Relaxed structures from a DFT study of the Frank partial of vacancy type in ZnSe (F-43m)

They can include metastable forms and reference structures, such as a clean host or a free molecule. Learned potentials proposed many of the starting structures, and made any amorphous part.

A clean dipole's atoms and cell (156 Se and 156 Zn atoms), relaxed in r2SCAN:
312
Lattice="22.0007 -21.2311 -1.9583 19.8991 21.2311 1.7464 0 0 8.0139" pbc="T T T"
Zn 32.069 -3.461 -0.16
Se 18.515 -2.043 -0.173
Zn 20.774 -1.209 -0.171
Se 39.141 -0.416 -0.155
Zn 27.638 -10.809 -0.072
Se 27.694 -8.351 -0.091
Zn 23.016 -7.77 -0.058
Se 34.51 -7.351 -0.107
Zn 29.934 -7.271 -0.111
Se 22.981 -5.332 -0.093
Se 29.96 -4.819 -0.129
Zn 18.438 -4.472 -0.071
Zn 25.267 -4.5 -0.099
Se 36.769 -3.776 -0.114
Zn 39.106 -2.897 -0.126
Se 25.155 -2.075 -0.111
Zn 36.82 0.442 -0.128
Se 22.964 -15.087 0.028
Zn 25.294 -14.235 -0.011
Se 25.352 -11.769 -0.036
Zn 20.698 -10.996 0.007
Se 20.699 -8.555 -0.021
Zn 16.072 -7.624 0.039
Se 16.115 -5.206 -0.003
Zn 27.416 -1.284 0.049
Se 20.532 -18.355 0.08
Zn 22.886 -17.55 0.057
Se 15.992 -14.769 0.095
Zn 18.352 -14.153 0.064
Se 18.355 -11.711 0.052
Zn 13.681 -10.556 0.12
Zn 8.977 -6.588 0.148
Zn 4.327 -2.912 0.127
Se 4.285 -0.427 0.108
Zn 1.965 0.402 0.074
Se 13.668 -8.107 0.16
Se 8.984 -4.078 0.224
Zn 11.431 -3.864 0.447
Zn 29.605 1.728 0.628
Se 10.971 0.12 1.037
Zn 12.858 1.652 1.472
Se 17.438 1.232 1.739
Se 15.211 -2.003 1.811
Zn 17.472 -1.191 1.832
Se 24.062 1.194 1.832
Zn 26.336 1.956 1.842
Zn 19.685 2.085 1.798
Se 33.513 3.576 1.842
Se 12.535 4.024 1.801
Zn 35.895 4.001 1.842
Se 26.433 4.377 1.841
Se 19.525 4.517 1.827
Zn 28.829 4.929 1.842
Zn 14.802 5.068 1.815
Zn 21.825 5.321 1.835
Se 28.804 7.349 1.844
Se 14.797 7.52 1.827
Zn 10.148 7.7 1.837
Zn 31.234 7.736 1.846
Se 21.794 7.76 1.837
Zn 17.085 8.48 1.832
Zn 24.132 8.499 1.841
Se 17.112 10.94 1.835
Se 24.129 10.942 1.844
Zn 12.445 11.388 1.845
Zn 19.435 11.802 1.838
Se 19.469 14.262 1.837
Zn 14.756 14.959 1.84
Zn 21.818 15.063 1.845
Se 21.86 17.526 1.845
Zn 28.76 -14.01 1.938
Se 28.841 -11.532 1.927
Zn 31.055 -10.377 1.896
Se 24.195 -8.545 1.943
Se 31.153 -7.905 1.892
Zn 26.488 -7.646 1.915
Zn 33.301 -6.593 1.884
Se 19.546 -5.31 1.936
Se 26.478 -5.207 1.891
Zn 21.846 -4.518 1.906
Zn 28.709 -4.183 1.88
Se 33.298 -4.071 1.879
Zn 35.549 -2.936 1.873
Se 21.796 -2.079 1.851
Se 28.86 -1.798 1.862
Zn 24.04 -1.239 1.857
Se 35.637 -0.399 1.859
Zn 31.339 0.359 1.859
Zn 40.331 0.404 1.856
Zn 33.562 1.044 1.871
Zn 7.866 3.987 1.905
Se 7.956 6.482 1.891
Se 10.255 10.175 1.85
Se 31.171 10.219 1.856
Zn 26.505 11.576 1.85
Se 26.496 14.046 1.862
Se 26.484 -15.017 1.989
Zn 21.793 -14.284 2.037
Se 21.844 -11.826 2.011
Zn 24.168 -10.997 1.971
Se 17.205 -8.458 2.042
Zn 19.546 -7.745 1.983
Zn 14.988 -4.389 2.006
Se 5.602 2.923 1.981
Se 24.08 -18.357 2.057
Zn 19.362 -17.529 2.093
Se 19.448 -15.062 2.071
Zn 14.824 -13.922 2.11
Se 14.809 -11.46 2.121
Zn 17.194 -10.893 2.062
Se 10.099 -7.571 2.142
Se 5.52 -3.768 2.14
Se 0.764 -0.417 2.077
Se 7.764 -0.432 2.113
Zn 5.469 0.413 2.112
Zn 12.53 -7.21 2.176
Zn 7.908 -3.016 2.213
Se 12.585 -4.774 2.35
Zn 29.604 1.734 3.065
Se 14.139 1.187 3.518
Se 11.808 -1.625 3.679
Zn 27.415 -1.285 3.673
Zn 16.356 2.059 3.736
Se 25.153 -2.078 3.828
Se 18.516 -2.04 3.847
Zn 14.166 -1.184 3.81
Zn 36.822 0.442 3.843
Se 20.752 1.23 3.811
Zn 23.014 2.057 3.842
Zn 11.243 4.532 3.819
Se 16.072 4.455 3.818
Se 22.964 4.489 3.838
Zn 25.284 5.225 3.826
Zn 18.361 5.32 3.831
Se 11.348 7.023 3.835
Se 25.28 7.653 3.843
Se 18.304 7.754 3.835
Zn 13.567 8.184 3.834
Zn 20.625 8.572 3.839
Se 13.647 10.662 3.842
Se 20.628 11.019 3.842
Zn 15.912 11.694 3.84
Zn 22.975 11.789 3.848
Se 15.955 14.171 3.839
Zn 18.276 15.055 3.841
Se 18.306 17.523 3.835
Zn 20.662 18.341 3.844
Zn 27.642 -10.808 3.931
Se 27.696 -8.351 3.917
Zn 23.002 -7.783 3.943
Se 34.509 -7.35 3.875
Zn 29.935 -7.271 3.897
Se 22.976 -5.342 3.906
Se 29.96 -4.821 3.889
Zn 18.439 -4.469 3.941
Zn 25.261 -4.505 3.879
Se 36.769 -3.776 3.863
Zn 32.069 -3.463 3.919
Zn 39.106 -2.897 3.875
Zn 20.775 -1.208 3.867
Se 39.142 -0.416 3.87
Se 27.432 1.131 3.862
Se 36.898 2.946 3.853
Se 9.072 3.224 3.901
Se 29.939 3.986 3.853
Zn 32.385 4.301 3.9
Se 32.328 6.798 3.874
Zn 27.666 8.216 3.859
Se 27.639 10.669 3.855
Zn 30.038 11.18 3.855
Se 23.003 14.247 3.85
Zn 25.373 14.979 3.865
Se 22.976 -15.086 4.034
Zn 25.303 -14.233 3.995
Se 25.357 -11.768 3.97
Zn 20.661 -11.031 4.013
Se 20.685 -8.582 3.983
Zn 16.072 -7.618 4.047
Se 16.115 -5.201 4.006
Se 31.881 -0.93 4.033
Zn 8.858 0.672 4.002
Zn 4.416 3.734 3.984
Se 20.552 -18.355 4.086
Zn 22.901 -17.549 4.063
Se 15.887 -14.941 4.101
Zn 18.259 -14.244 4.071
Se 18.315 -11.781 4.058
Zn 13.678 -10.545 4.127
Zn 4.327 -2.913 4.134
Se 4.285 -0.427 4.113
Zn 1.965 0.402 4.076
Se 13.668 -8.099 4.168
Zn 8.979 -6.592 4.155
Se 8.985 -4.08 4.23
Zn 11.432 -3.865 4.453
Se 10.973 0.118 5.045
Zn 12.86 1.65 5.48
Se 17.431 1.235 5.746
Se 15.199 -2.003 5.818
Zn 17.456 -1.187 5.84
Se 24.104 1.196 5.839
Zn 19.676 2.091 5.805
Zn 35.667 3.779 5.85
Se 12.536 4.022 5.808
Se 26.394 4.405 5.849
Se 19.528 4.522 5.833
Zn 14.802 5.067 5.824
Zn 21.831 5.325 5.842
Se 14.798 7.519 5.837
Zn 10.146 7.7 5.842
Se 21.793 7.762 5.844
Zn 17.085 8.479 5.84
Zn 24.133 8.493 5.848
Se 17.112 10.939 5.845
Zn 12.444 11.389 5.84
Zn 19.435 11.802 5.846
Se 19.469 14.262 5.846
Zn 14.756 14.958 5.838
Zn 28.759 -14.01 5.947
Se 28.838 -11.532 5.935
Zn 31.053 -10.385 5.903
Se 24.17 -8.567 5.948
Se 31.153 -7.917 5.9
Zn 26.459 -7.692 5.92
Zn 33.318 -6.653 5.892
Se 19.56 -5.303 5.941
Se 26.405 -5.266 5.897
Zn 21.862 -4.508 5.912
Zn 28.661 -4.353 5.887
Se 33.363 -4.149 5.887
Zn 35.596 -2.987 5.88
Se 21.867 -2.067 5.858
Se 28.248 -1.97 5.869
Zn 30.454 -1.343 5.873
Zn 24.14 -1.237 5.863
Se 35.619 -0.45 5.866
Zn 33.255 0.18 5.862
Zn 40.351 0.405 5.863
Zn 26.372 2.008 5.85
Se 33.3 3.006 5.85
Zn 7.864 3.987 5.912
Zn 28.78 4.853 5.851
Se 7.954 6.482 5.898
Se 28.804 7.304 5.852
Zn 31.214 7.785 5.853
Se 10.254 10.175 5.855
Se 31.161 10.248 5.863
Se 24.131 10.938 5.851
Zn 26.506 11.581 5.857
Se 26.496 14.049 5.869
Zn 21.818 15.063 5.853
Se 21.86 17.526 5.853
Se 26.484 -15.017 5.999
Zn 21.789 -14.29 6.034
Se 21.836 -11.834 6.013
Zn 24.159 -11.014 5.974
Se 17.211 -8.455 6.045
Zn 19.552 -7.74 5.987
Zn 14.986 -4.389 6.014
Se 5.599 2.924 5.989
Se 24.08 -18.356 6.07
Zn 19.36 -17.532 6.081
Se 19.444 -15.065 6.069
Zn 14.825 -13.922 6.099
Se 14.811 -11.459 6.118
Zn 17.196 -10.891 6.061
Se 5.521 -3.767 6.147
Se 0.776 -0.42 6.084
Se 7.763 -0.432 6.119
Zn 5.467 0.414 6.119
Se 10.098 -7.571 6.154
Zn 12.528 -7.211 6.185
Zn 7.908 -3.016 6.218
Se 12.583 -4.775 6.359
Se 14.14 1.188 7.527
Se 11.81 -1.624 7.689
Se 31.887 -0.923 7.709
Zn 16.357 2.058 7.746
Zn 14.167 -1.183 7.823
Se 27.434 1.13 7.84
Se 20.751 1.229 7.808
Zn 23.013 2.056 7.831
Se 36.897 2.945 7.846
Se 29.94 3.981 7.848
Zn 32.384 4.303 7.798
Zn 11.243 4.533 7.825
Se 16.073 4.454 7.826
Se 22.964 4.488 7.847
Zn 18.362 5.319 7.838
Se 32.329 6.799 7.83
Se 11.348 7.026 7.841
Se 18.305 7.753 7.843
Zn 13.565 8.192 7.84
Zn 27.665 8.216 7.844
Zn 20.626 8.572 7.848
Se 13.639 10.673 7.848
Se 20.629 11.019 7.849
Zn 15.907 11.699 7.847
Se 15.948 14.178 7.846
Zn 18.273 15.055 7.848
Se 18.301 17.523 7.842
Se 9.072 3.224 7.907
Zn 25.283 5.225 7.871
Se 25.279 7.653 7.854
Se 27.638 10.669 7.859
Zn 30.038 11.179 7.876
Zn 22.976 11.789 7.853
Se 23.004 14.247 7.857
Zn 25.373 14.979 7.873
Zn 20.659 18.339 7.852
Zn 8.856 0.672 8.008
Zn 4.416 3.735 7.994

A clean dipole's atoms and cell (156 Se and 156 Zn atoms), relaxed in r2SCAN:
312
Lattice="21.94 -21.2254 -2.0734 19.9442 21.2254 1.8519 0 0 8.0139" pbc="T T T"
Zn 32.039 -3.457 -0.184
Zn 39.078 -2.888 -0.155
Zn 20.77 -1.209 -0.153
Se 39.131 -0.407 -0.16
Se 22.929 -15.084 -0.05
Zn 25.264 -14.243 -0.067
Se 25.319 -11.777 -0.09
Se 18.317 -11.696 -0.056
Zn 20.662 -10.987 -0.075
Zn 27.61 -10.826 -0.108
Se 20.663 -8.546 -0.101
Se 27.665 -8.365 -0.125
Zn 22.984 -7.769 -0.111
Zn 16.035 -7.604 -0.077
Zn 29.902 -7.277 -0.139
Se 34.472 -7.339 -0.141
Se 22.951 -5.331 -0.131
Se 16.069 -5.187 -0.116
Se 29.934 -4.825 -0.147
Zn 18.4 -4.466 -0.132
Zn 25.24 -4.505 -0.123
Se 36.74 -3.765 -0.14
Zn 11.45 -3.73 -0.075
Se 25.134 -2.079 -0.114
Se 18.511 -2.038 -0.14
Zn 36.811 0.451 -0.137
Se 20.492 -18.345 -0.019
Zn 22.85 -17.547 -0.027
Se 15.954 -14.751 -0.014
Zn 18.314 -14.138 -0.035
Zn 13.645 -10.535 -0.016
Se 13.627 -8.083 -0.032
Zn 27.396 -1.288 0.048
Zn 8.957 -6.58 0.06
Se 8.991 -4.078 0.117
Zn 4.299 -2.926 0.074
Se 4.272 -0.44 0.133
Zn 1.958 0.404 0.085
Zn 9.041 0.636 0.369
Zn 29.603 1.724 0.646
Se 11.067 -0.206 1.474
Zn 12.788 1.537 1.694
Zn 35.521 -2.926 1.849
Se 15.086 -1.951 1.762
Zn 17.377 -1.18 1.82
Se 35.628 -0.389 1.848
Se 17.437 1.243 1.777
Zn 19.689 2.085 1.83
Zn 35.901 4.013 1.845
Se 26.455 -15.03 1.935
Se 21.807 -11.819 1.931
Se 28.813 -11.558 1.89
Zn 24.135 -10.999 1.913
Zn 31.019 -10.384 1.866
Se 24.161 -8.547 1.892
Se 17.17 -8.445 1.924
Se 31.121 -7.91 1.864
Zn 19.513 -7.737 1.906
Zn 26.458 -7.656 1.879
Zn 33.264 -6.587 1.853
Se 19.514 -5.302 1.875
Se 26.45 -5.216 1.868
Se 12.518 -4.709 1.918
Zn 21.818 -4.52 1.872
Zn 14.952 -4.344 1.885
Zn 28.68 -4.189 1.862
Se 33.269 -4.063 1.854
Se 21.792 -2.081 1.86
Se 28.838 -1.805 1.86
Zn 24.034 -1.242 1.863
Zn 31.342 0.365 1.86
Zn 40.324 0.41 1.853
Zn 33.56 1.057 1.855
Se 24.063 1.191 1.861
Zn 26.337 1.952 1.866
Se 33.52 3.584 1.861
Se 12.547 3.966 1.916
Se 26.442 4.373 1.874
Se 19.537 4.519 1.876
Zn 28.838 4.923 1.872
Zn 14.794 5.049 1.893
Zn 21.836 5.319 1.876
Se 28.816 7.343 1.876
Se 14.809 7.509 1.903
Zn 10.162 7.701 1.919
Zn 31.244 7.737 1.867
Se 21.809 7.758 1.887
Zn 17.094 8.477 1.894
Zn 24.147 8.494 1.883
Se 10.276 10.175 1.93
Se 31.183 10.22 1.874
Se 17.127 10.939 1.903
Se 24.147 10.937 1.893
Zn 12.463 11.394 1.921
Zn 26.524 11.57 1.888
Zn 19.449 11.798 1.899
Se 26.52 14.04 1.903
Se 19.487 14.259 1.907
Zn 14.779 14.963 1.918
Zn 21.835 15.053 1.906
Se 21.88 17.517 1.917
Se 24.047 -18.354 1.974
Zn 19.32 -17.516 1.993
Se 19.408 -15.049 1.973
Zn 21.756 -14.277 1.956
Zn 14.785 -13.908 2.001
Se 14.772 -11.445 1.987
Zn 17.158 -10.88 1.954
Se 10.068 -7.569 2.048
Zn 12.489 -7.162 1.963
Se 5.634 2.909 2.034
Zn 7.934 3.936 2
Se 7.99 6.442 1.97
Se 5.476 -3.788 2.077
Zn 7.849 -3.047 2.109
Se 0.776 -0.414 2.096
Zn 5.423 0.412 2.144
Se 7.694 -0.479 2.244
Zn 29.604 1.721 3.084
Zn 27.399 -1.292 3.675
Se 14.211 1.215 3.672
Se 34.472 -7.343 3.843
Se 36.739 -3.767 3.836
Zn 39.076 -2.89 3.846
Se 25.138 -2.085 3.834
Se 18.475 -2.021 3.821
Zn 14.209 -1.154 3.843
Zn 36.809 0.453 3.834
Se 20.74 1.235 3.85
Zn 16.424 2.079 3.799
Zn 25.27 -14.238 3.936
Se 25.323 -11.774 3.913
Zn 20.626 -11.024 3.933
Zn 27.613 -10.824 3.891
Se 20.65 -8.575 3.908
Se 27.667 -8.364 3.882
Zn 22.971 -7.784 3.893
Zn 16.032 -7.597 3.92
Zn 29.902 -7.274 3.867
Se 22.947 -5.343 3.874
Se 16.075 -5.178 3.875
Se 29.934 -4.823 3.87
Zn 18.403 -4.45 3.874
Zn 25.235 -4.513 3.858
Zn 11.328 -3.906 3.897
Zn 32.039 -3.456 3.894
Zn 20.743 -1.204 3.857
Se 39.127 -0.409 3.862
Se 27.432 1.123 3.883
Zn 23.006 2.053 3.87
Se 36.9 2.956 3.856
Se 29.946 3.973 3.879
Zn 32.388 4.304 3.92
Zn 11.236 4.544 3.898
Se 16.099 4.469 3.885
Se 22.972 4.486 3.878
Zn 25.292 5.22 3.858
Zn 18.383 5.332 3.881
Se 32.336 6.8 3.893
Se 11.364 7.035 3.915
Se 25.292 7.648 3.884
Se 18.322 7.764 3.895
Zn 13.582 8.192 3.903
Zn 27.678 8.21 3.891
Zn 20.643 8.572 3.89
Se 13.665 10.67 3.916
Se 27.654 10.664 3.89
Se 20.644 11.018 3.901
Zn 30.054 11.176 3.877
Zn 15.93 11.698 3.909
Zn 22.991 11.779 3.898
Se 15.977 14.176 3.916
Se 23.017 14.236 3.909
Zn 25.385 14.955 3.906
Zn 18.299 15.056 3.912
Se 18.338 17.524 3.919
Zn 20.694 18.34 3.924
Se 20.51 -18.344 3.987
Zn 22.863 -17.543 3.976
Se 22.939 -15.082 3.954
Se 15.848 -14.925 3.995
Zn 18.221 -14.23 3.973
Se 18.278 -11.767 3.954
Zn 13.641 -10.523 3.984
Se 13.626 -8.073 3.961
Se 31.862 -0.917 4.03
Se 9.105 3.177 4.016
Zn 4.454 3.717 4.04
Zn 6.801 7.183 3.981
Zn 8.944 -6.61 4.064
Se 8.92 -4.086 4.098
Zn 4.311 -2.916 4.09
Zn 1.98 0.401 4.106
Se 4.305 -0.431 4.174
Zn 8.636 0.447 4.297
Se 11.016 0.553 4.491
Se 11.963 -1.634 4.56
Zn 12.924 1.75 5.638
Se 15.27 -2.001 5.837
Se 17.438 1.249 5.829
Se 26.449 -15.026 5.942
Se 21.801 -11.829 5.934
Se 28.806 -11.55 5.898
Zn 24.128 -11.018 5.917
Zn 31.015 -10.386 5.868
Se 24.139 -8.571 5.898
Se 17.168 -8.433 5.925
Se 31.119 -7.918 5.869
Zn 19.514 -7.727 5.907
Zn 26.432 -7.703 5.886
Zn 33.281 -6.645 5.858
Se 19.52 -5.289 5.877
Se 26.38 -5.276 5.875
Se 12.53 -4.758 5.927
Zn 21.828 -4.503 5.876
Zn 14.952 -4.378 5.884
Zn 28.636 -4.361 5.869
Se 33.334 -4.14 5.861
Zn 35.568 -2.976 5.855
Se 21.833 -2.062 5.854
Se 28.229 -1.977 5.869
Zn 30.431 -1.335 5.867
Zn 17.508 -1.171 5.864
Zn 24.113 -1.242 5.864
Se 35.605 -0.439 5.856
Zn 33.24 0.188 5.865
Zn 40.334 0.412 5.856
Se 24.102 1.192 5.862
Zn 26.37 2.003 5.869
Zn 19.682 2.102 5.857
Se 33.304 3.011 5.867
Zn 35.67 3.789 5.854
Se 12.56 4.106 5.891
Se 26.402 4.4 5.879
Se 19.54 4.53 5.886
Zn 28.788 4.848 5.876
Zn 14.837 5.104 5.889
Zn 21.843 5.325 5.885
Se 28.816 7.299 5.882
Se 14.819 7.547 5.908
Zn 10.172 7.685 5.934
Se 21.807 7.761 5.895
Zn 31.224 7.786 5.874
Zn 17.108 8.492 5.902
Zn 24.147 8.486 5.891
Se 10.279 10.165 5.939
Se 31.174 10.248 5.883
Se 24.146 10.931 5.9
Se 17.132 10.95 5.913
Zn 12.464 11.388 5.918
Zn 26.52 11.567 5.895
Zn 19.455 11.804 5.907
Se 26.507 14.034 5.91
Se 19.491 14.264 5.916
Zn 14.779 14.961 5.916
Zn 21.84 15.059 5.914
Se 21.889 17.522 5.927
Se 24.04 -18.352 5.984
Zn 19.32 -17.519 5.982
Se 19.407 -15.053 5.972
Zn 21.754 -14.285 5.955
Zn 14.786 -13.902 5.99
Se 14.771 -11.437 5.984
Zn 17.157 -10.87 5.952
Zn 12.5 -7.192 5.977
Se 5.641 2.902 6.05
Zn 7.926 3.94 6.02
Se 7.991 6.444 5.992
Se 10.067 -7.568 6.06
Se 5.501 -3.779 6.09
Se 0.771 -0.421 6.095
Zn 7.889 -3.05 6.173
Zn 5.517 0.4 6.191
Se 7.829 -0.485 6.399
Se 11.639 -1.365 7.444
Zn 14.04 -1.182 7.721
Se 31.865 -0.919 7.701
Se 14.079 1.215 7.686
Se 20.764 1.229 7.847
Zn 16.314 2.072 7.809
Se 36.9 2.955 7.849
Zn 32.389 4.304 7.818
Se 32.338 6.801 7.849
Se 27.43 1.127 7.859
Zn 23.024 2.055 7.86
Se 29.946 3.979 7.874
Zn 11.294 4.524 7.942
Se 16.078 4.468 7.896
Se 22.976 4.487 7.887
Zn 25.295 5.221 7.904
Zn 18.37 5.322 7.893
Se 11.373 7.021 7.937
Se 25.293 7.648 7.895
Se 18.319 7.757 7.904
Zn 13.584 8.196 7.919
Zn 27.679 8.209 7.877
Zn 20.64 8.57 7.901
Se 13.659 10.677 7.927
Se 27.653 10.662 7.895
Se 20.645 11.017 7.909
Zn 30.051 11.179 7.898
Zn 15.925 11.703 7.917
Zn 22.992 11.781 7.904
Se 15.969 14.182 7.923
Se 23.022 14.239 7.916
Zn 25.39 14.962 7.92
Zn 18.294 15.055 7.919
Se 18.328 17.522 7.925
Zn 20.686 18.333 7.928
Se 9.152 3.153 8.013
Zn 4.445 3.721 8.047
Zn 6.79 7.196 7.988
